Relaxed structures from a DFT study of Ti(NH2)(HI)I adsorbed on N/Ti-terminated TiN(100)

They can include metastable forms and reference structures, such as a clean host or a free molecule. Learned potentials proposed many of the starting structures, and made any amorphous part.

A slab (H3I2N49Ti49), relaxed in rev-vdW-DF2 with the first 48 atoms held:
103
Lattice="10.7848 0 0 -4.148 9.9552 0 0 0 25" pbc="T T F"
N 0.01 0 6
Ti 2.084 0.415 6
N 4.158 0.83 6
Ti 6.232 1.244 6
N 8.306 1.659 6
Ti -0.405 2.074 6
N 1.669 2.489 6
Ti 3.743 2.904 6
N 5.817 3.318 6
Ti 7.891 3.733 6
N -0.82 4.148 6
Ti 1.254 4.563 6
N 3.328 4.978 6
Ti 5.402 5.392 6
N 7.476 5.807 6
Ti -1.234 6.222 6
N 0.84 6.637 6
Ti 2.914 7.052 6
N 4.988 7.466 6
Ti 7.062 7.881 6
N -1.649 8.296 6
Ti 0.425 8.711 6
N 2.499 9.126 6
Ti 4.573 9.54 6
Ti 0.01 0 8.115
N 2.084 0.415 8.115
Ti 4.158 0.83 8.115
N 6.232 1.244 8.115
Ti 8.306 1.659 8.115
N -0.405 2.074 8.115
Ti 1.669 2.489 8.115
N 3.743 2.904 8.115
Ti 5.817 3.318 8.115
N 7.891 3.733 8.115
Ti -0.82 4.148 8.115
N 1.254 4.563 8.115
Ti 3.328 4.978 8.115
N 5.402 5.392 8.115
Ti 7.476 5.807 8.115
N -1.234 6.222 8.115
Ti 0.84 6.637 8.115
N 2.914 7.052 8.115
Ti 4.988 7.466 8.115
N 7.062 7.881 8.115
Ti -1.649 8.296 8.115
N 0.425 8.711 8.115
Ti 2.499 9.126 8.115
N 4.573 9.54 8.115
N 0.01 -0.001 10.238
Ti 2.081 0.439 10.223
N 4.158 0.832 10.24
Ti 6.229 1.249 10.208
N 8.308 1.66 10.24
Ti -0.382 2.085 10.228
N 1.67 2.492 10.246
Ti 3.713 2.923 10.238
N 5.814 3.316 10.242
Ti 7.897 3.735 10.218
N 3.324 4.978 10.242
Ti 5.392 5.387 10.214
N 7.478 5.809 10.238
Ti -1.21 6.215 10.222
Ti 2.899 7.03 10.233
N 4.987 7.467 10.24
Ti 7.066 7.88 10.21
N -1.649 8.299 10.24
Ti 0.428 8.689 10.221
N 2.499 9.125 10.239
Ti 4.572 9.542 10.21
N -0.814 4.148 10.257
Ti 1.262 4.561 10.347
N 0.841 6.63 10.251
Ti 4.177 0.824 12.225
Ti 8.3 1.642 12.229
Ti 5.833 3.305 12.235
Ti 7.469 5.823 12.227
Ti 4.994 7.488 12.231
Ti -1.664 8.303 12.229
Ti 2.512 9.131 12.231
Ti 6.634 9.942 12.225
Ti -0.902 4.136 12.268
Ti 3.425 5.004 12.304
N -1.255 6.223 12.346
Ti 0.809 6.715 12.322
N 2.088 0.39 12.37
N 6.236 1.243 12.378
N -0.425 2.061 12.374
Ti 1.678 2.409 12.365
N 3.768 2.886 12.364
N 7.887 3.732 12.388
N 5.422 5.401 12.379
N 2.929 7.078 12.367
N 7.061 7.882 12.379
N 0.423 8.737 12.35
N 4.574 9.541 12.381
N 1.266 4.574 12.453
Ti 1.6 4.549 14.353
N 1.536 2.537 14.574
H 0.66 2.077 14.835
H 2.296 2.093 15.098
I 0.492 6.82 15.341
I 4.057 4.807 15.645
H 4.213 4.623 17.397

A slab (H3I2N49Ti49), relaxed in rev-vdW-DF2 with the first 48 atoms held:
103
Lattice="10.7848 0 0 -4.148 9.9552 0 0 0 25" pbc="T T F"
N 0.01 0 6
Ti 2.084 0.415 6
N 4.158 0.83 6
Ti 6.232 1.244 6
N 8.306 1.659 6
Ti -0.405 2.074 6
N 1.669 2.489 6
Ti 3.743 2.904 6
N 5.817 3.318 6
Ti 7.891 3.733 6
N -0.82 4.148 6
Ti 1.254 4.563 6
N 3.328 4.978 6
Ti 5.402 5.392 6
N 7.476 5.807 6
Ti -1.234 6.222 6
N 0.84 6.637 6
Ti 2.914 7.052 6
N 4.988 7.466 6
Ti 7.062 7.881 6
N -1.649 8.296 6
Ti 0.425 8.711 6
N 2.499 9.126 6
Ti 4.573 9.54 6
Ti 0.01 0 8.115
N 2.084 0.415 8.115
Ti 4.158 0.83 8.115
N 6.232 1.244 8.115
Ti 8.306 1.659 8.115
N -0.405 2.074 8.115
Ti 1.669 2.489 8.115
N 3.743 2.904 8.115
Ti 5.817 3.318 8.115
N 7.891 3.733 8.115
Ti -0.82 4.148 8.115
N 1.254 4.563 8.115
Ti 3.328 4.978 8.115
N 5.402 5.392 8.115
Ti 7.476 5.807 8.115
N -1.234 6.222 8.115
Ti 0.84 6.637 8.115
N 2.914 7.052 8.115
Ti 4.988 7.466 8.115
N 7.062 7.881 8.115
Ti -1.649 8.296 8.115
N 0.425 8.711 8.115
Ti 2.499 9.126 8.115
N 4.573 9.54 8.115
Ti 2.057 0.436 10.243
N 4.155 0.828 10.24
Ti 6.244 1.246 10.219
N 1.667 2.488 10.246
Ti 3.715 2.894 10.223
N 5.814 3.319 10.234
Ti 7.916 3.723 10.213
Ti 1.238 4.536 10.234
N 3.326 4.978 10.236
Ti 5.407 5.394 10.205
N 7.475 5.811 10.236
Ti -1.233 6.209 10.214
N 0.839 6.633 10.242
Ti 2.912 7.055 10.212
N 4.986 7.468 10.239
Ti 7.059 7.906 10.225
N -1.649 8.3 10.243
Ti 0.419 8.713 10.21
N 2.499 9.126 10.24
Ti 4.588 9.559 10.231
N 0.01 0.006 10.257
N 8.315 1.661 10.251
N -0.818 4.14 10.264
Ti -0.388 2.067 10.361
Ti 4.177 0.813 12.227
Ti 5.806 3.333 12.218
Ti 3.337 4.999 12.221
Ti 7.454 5.818 12.223
Ti 0.852 6.644 12.233
Ti 4.972 7.456 12.234
Ti -1.631 8.289 12.234
Ti 2.496 9.11 12.231
Ti 8.224 1.657 12.283
N 7.864 3.754 12.322
Ti -0.865 4.224 12.319
N 7.067 7.843 12.339
Ti 6.654 9.864 12.346
N 2.112 0.395 12.371
N 6.22 1.24 12.372
N -0.4 2.065 12.441
Ti 1.756 2.511 12.36
N 3.777 2.912 12.361
N 1.264 4.588 12.371
N 5.398 5.396 12.376
N -1.239 6.228 12.39
N 2.911 7.052 12.382
N 0.428 8.708 12.378
N 4.551 9.527 12.352
Ti -0.251 2.065 14.358
N 1.651 2.651 14.57
H 1.829 3.623 14.842
H 2.283 2.041 15.096
I 6.455 9.482 15.322
I 8.134 2.656 15.388
H 7.34 1.293 16.27

A slab (H3I2N49Ti49), relaxed in rev-vdW-DF2 with the first 48 atoms held:
103
Lattice="10.7848 0 0 -4.148 9.9552 0 0 0 25" pbc="T T F"
N 0.01 0 6
Ti 2.084 0.415 6
N 4.158 0.83 6
Ti 6.232 1.244 6
N 8.306 1.659 6
Ti -0.405 2.074 6
N 1.669 2.489 6
Ti 3.743 2.904 6
N 5.817 3.318 6
Ti 7.891 3.733 6
N -0.82 4.148 6
Ti 1.254 4.563 6
N 3.328 4.978 6
Ti 5.402 5.392 6
N 7.476 5.807 6
Ti -1.234 6.222 6
N 0.84 6.637 6
Ti 2.914 7.052 6
N 4.988 7.466 6
Ti 7.062 7.881 6
N -1.649 8.296 6
Ti 0.425 8.711 6
N 2.499 9.126 6
Ti 4.573 9.54 6
Ti 0.01 0 8.115
N 2.084 0.415 8.115
Ti 4.158 0.83 8.115
N 6.232 1.244 8.115
Ti 8.306 1.659 8.115
N -0.405 2.074 8.115
Ti 1.669 2.489 8.115
N 3.743 2.904 8.115
Ti 5.817 3.318 8.115
N 7.891 3.733 8.115
Ti -0.82 4.148 8.115
N 1.254 4.563 8.115
Ti 3.328 4.978 8.115
N 5.402 5.392 8.115
Ti 7.476 5.807 8.115
N -1.234 6.222 8.115
Ti 0.84 6.637 8.115
N 2.914 7.052 8.115
Ti 4.988 7.466 8.115
N 7.062 7.881 8.115
Ti -1.649 8.296 8.115
N 0.425 8.711 8.115
Ti 2.499 9.126 8.115
N 4.573 9.54 8.115
N 0.012 0 10.241
Ti 2.102 0.389 10.234
Ti 6.23 1.232 10.216
N 8.31 1.661 10.237
Ti -0.4 2.064 10.209
N 1.67 2.489 10.241
Ti 3.746 2.893 10.218
N 5.819 3.321 10.232
Ti 7.89 3.732 10.21
N -0.82 4.149 10.241
Ti 1.253 4.592 10.224
N 3.327 4.98 10.236
Ti 5.394 5.395 10.207
N 7.479 5.808 10.242
Ti -1.212 6.251 10.238
N 0.838 6.639 10.245
Ti 2.877 7.066 10.233
N 4.985 7.466 10.241
Ti 7.085 7.891 10.227
Ti 4.566 9.54 10.216
N 4.159 0.82 10.252
N -1.643 8.296 10.256
N 2.492 9.124 10.264
Ti 0.415 8.694 10.362
Ti -0.002 0.014 12.237
Ti 8.318 1.681 12.228
Ti 1.655 2.493 12.227
Ti 5.833 3.329 12.222
Ti -0.836 4.133 12.227
Ti 3.349 4.966 12.221
Ti 7.468 5.789 12.232
Ti 4.995 7.456 12.228
Ti 4.16 0.912 12.285
N 6.255 1.275 12.324
N 7.019 7.872 12.34
Ti -1.74 8.283 12.346
Ti 2.576 9.175 12.318
N 2.074 0.434 12.351
N -0.403 2.077 12.378
N 3.744 2.918 12.37
N 7.893 3.734 12.381
N 1.259 4.528 12.36
N 5.403 5.394 12.379
N -1.256 6.192 12.371
Ti 0.861 6.55 12.36
N 2.935 7.045 12.368
N 0.417 8.707 12.442
N 4.578 9.55 12.391
Ti 0.41 8.556 14.357
N 1.001 6.656 14.569
H 1.975 6.48 14.836
H 0.397 6.022 15.1
I -2.13 8.479 15.318
I 5.129 1.009 15.378
H 3.749 1.816 16.228

A slab (H3I2N49Ti49), relaxed in rev-vdW-DF2 with the first 48 atoms held:
103
Lattice="10.7848 0 0 -4.148 9.9552 0 0 0 25" pbc="T T F"
N 0.01 0 6
Ti 2.084 0.415 6
N 4.158 0.83 6
Ti 6.232 1.244 6
N 8.306 1.659 6
Ti -0.405 2.074 6
N 1.669 2.489 6
Ti 3.743 2.904 6
N 5.817 3.318 6
Ti 7.891 3.733 6
N -0.82 4.148 6
Ti 1.254 4.563 6
N 3.328 4.978 6
Ti 5.402 5.392 6
N 7.476 5.807 6
Ti -1.234 6.222 6
N 0.84 6.637 6
Ti 2.914 7.052 6
N 4.988 7.466 6
Ti 7.062 7.881 6
N -1.649 8.296 6
Ti 0.425 8.711 6
N 2.499 9.126 6
Ti 4.573 9.54 6
Ti 0.01 0 8.115
N 2.084 0.415 8.115
Ti 4.158 0.83 8.115
N 6.232 1.244 8.115
Ti 8.306 1.659 8.115
N -0.405 2.074 8.115
Ti 1.669 2.489 8.115
N 3.743 2.904 8.115
Ti 5.817 3.318 8.115
N 7.891 3.733 8.115
Ti -0.82 4.148 8.115
N 1.254 4.563 8.115
Ti 3.328 4.978 8.115
N 5.402 5.392 8.115
Ti 7.476 5.807 8.115
N -1.234 6.222 8.115
Ti 0.84 6.637 8.115
N 2.914 7.052 8.115
Ti 4.988 7.466 8.115
N 7.062 7.881 8.115
Ti -1.649 8.296 8.115
N 0.425 8.711 8.115
Ti 2.499 9.126 8.115
N 4.573 9.54 8.115
N 0.011 0.002 10.243
Ti 2.087 0.391 10.223
N 4.158 0.828 10.242
Ti 6.231 1.244 10.214
N 8.306 1.662 10.241
Ti -0.407 2.106 10.225
N 1.667 2.489 10.241
Ti 3.734 2.905 10.209
N 5.82 3.318 10.242
Ti 7.916 3.76 10.234
Ti 1.215 4.579 10.236
N 3.325 4.976 10.238
Ti 5.423 5.4 10.22
Ti 2.893 7.046 10.22
N 4.99 7.468 10.236
Ti 7.098 7.863 10.228
Ti 0.404 8.689 10.229
N 2.497 9.127 10.239
Ti 4.581 9.536 10.208
N -0.821 4.153 10.255
N 7.486 5.809 10.253
N 0.831 6.635 10.253
N -1.647 8.287 10.251
Ti -1.233 6.215 10.37
Ti 10.779 0.004 12.229
Ti 4.172 0.838 12.233
Ti 8.294 1.647 12.228
Ti 1.685 2.48 12.227
Ti 5.809 3.299 12.231
Ti 3.342 4.965 12.225
Ti 4.974 7.481 12.225
Ti 2.506 9.144 12.231
N 5.366 5.383 12.332
Ti 7.385 5.797 12.334
Ti 0.928 6.665 12.333
N 2.949 7.06 12.332
N 7.037 7.901 12.33
N 0.445 8.741 12.334
N 2.083 0.429 12.379
N 6.232 1.245 12.381
N -0.401 2.049 12.365
N 3.744 2.901 12.377
N 7.87 3.709 12.358
Ti -0.809 4.09 12.407
N 1.278 4.549 12.354
N -1.234 6.221 12.437
Ti -1.66 8.363 12.368
N 4.573 9.544 12.376
H -1.611 8.103 14.252
Ti -1.238 6.249 14.369
N -0.836 4.21 14.572
H 9.22 3.631 14.998
H 0.057 3.951 15.001
I 7.014 5.9 15.279
I 1.234 6.896 15.281
